Relaxed surfaces of KXe34F (P-6m2)

Miller indices refer to the conventional cell with roughly a = 12.9 Å, c = 13.9 Å. A slab's termination, or an adsorbate's site, needn't be the most stable one. Unless it was free, the lattice is the bulk crystal's, which may come from another functional.

A (11-23) slab (3 F, 3 K and 102 Xe atoms), relaxed in r2SCAN+rVV10 with the first 40 atoms held:
108
Lattice="22.1416 0 0 11.0708 23.6046 0 0 0 26.5309" pbc="T T F"
Xe 20.935 7.772 11.296
K 11.071 13.22 11.507
Xe 18.451 13.22 11.507
Xe 25.832 13.22 11.507
Xe 20.935 18.668 11.719
Xe 13.527 18.705 11.852
Xe 28.337 18.828 11.879
Xe 22.018 0.525 12.149
Xe 7.413 0.653 12.056
Xe 14.852 0.479 12.181
Xe 9.751 5.944 12.333
Xe 17.229 5.999 12.409
Xe 24.554 6.075 12.514
Xe 7.404 11.503 12.74
Xe 14.734 11.498 12.743
Xe 22.145 11.466 12.767
Xe 9.865 16.87 13.01
Xe 24.598 16.985 13.087
Xe 17.266 16.971 13.212
Xe 14.761 22.426 13.371
Xe 22.142 22.426 13.371
F 29.522 22.426 13.371
Xe 6.195 4.277 13.53
Xe 13.527 4.263 13.655
Xe 20.935 4.377 13.733
Xe 18.475 9.744 14.003
Xe 25.805 9.749 13.999
Xe 11.074 9.782 13.976
Xe 13.483 15.173 14.228
Xe 28.3 15.249 14.333
Xe 20.822 15.303 14.41
Xe 10.947 20.723 14.594
Xe 25.923 20.768 14.561
Xe 18.484 20.595 14.686
Xe 17.266 2.42 14.863
Xe 2.456 2.543 14.89
Xe 9.865 2.58 15.023
Xe 7.381 8.028 15.235
Xe 14.761 8.028 15.235
K 22.142 8.028 15.235
Xe 14.699 18.433 7.551
Xe 29.659 18.433 7.69
Xe 13.761 0.141 7.853
Xe 20.901 0.299 7.865
Xe 18.579 5.772 8.198
Xe 8.799 6.333 8.279
Xe 7.333 2.471 8.383
Xe 4.431 5.632 8.378
Xe 6.083 11.116 8.398
Xe 18.908 17.138 8.37
Xe 20.9 11.168 8.512
Xe 13.388 11.7 8.636
K 22.517 18.558 8.759
Xe 25.826 16.785 8.859
Xe 11.225 16.155 9.048
Xe 20.958 21.952 8.963
Xe 13.566 22.233 9.196
Xe 14.81 3.983 9.467
Xe 22.319 4.09 9.494
Xe 24.608 9.35 9.779
Xe 17.131 9.5 9.798
Xe 28.547 22.211 9.775
Xe 9.89 9.986 9.931
Xe 22.159 14.986 10.136
Xe 7.45 14.828 10.19
Xe 15.064 15.126 10.225
F 6.954 4.954 10.536
Xe 17.236 20.437 10.51
Xe 11.036 2.276 10.635
Xe 9.918 20.367 10.592
Xe 24.743 20.515 10.575
Xe 3.797 2.34 10.806
Xe 18.535 2.325 10.908
Xe 13.41 7.745 10.984
Xe 6.224 7.839 11.228
Xe 17.314 13.382 15.489
Xe 9.846 13.485 15.491
Xe 24.471 13.505 15.76
Xe 29.572 19.046 15.802
Xe 14.821 18.989 15.928
F 18.298 16.247 15.964
Xe 22.096 18.892 16.025
Xe 6.144 0.839 16.246
Xe 20.869 0.847 16.163
Xe 13.513 0.857 16.318
Xe 3.844 6.216 16.43
Xe 18.624 6.502 16.537
Xe 11.125 6.333 16.582
Xe 20.969 11.211 16.823
Xe 6.065 11.771 16.938
Xe 13.528 11.889 16.952
Xe 11.229 17.173 17.218
Xe 25.88 17.262 17.245
Xe 28.37 22.697 17.29
Xe 13.519 22.732 17.586
Xe 22.285 5.028 17.737
Xe 20.835 22.658 17.666
Xe 14.966 4.618 17.869
Xe 7.446 4.59 17.967
Xe 24.515 9.649 18.175
Xe 9.806 10.098 18.244
Xe 15.51 15.637 18.278
Xe 18.421 18.718 18.32
Xe 17.143 10.131 18.357
Xe 19.931 14.874 18.444
Xe 7.492 15.542 18.529
Xe 9.82 20.916 18.878
Xe 24.673 21.011 18.889
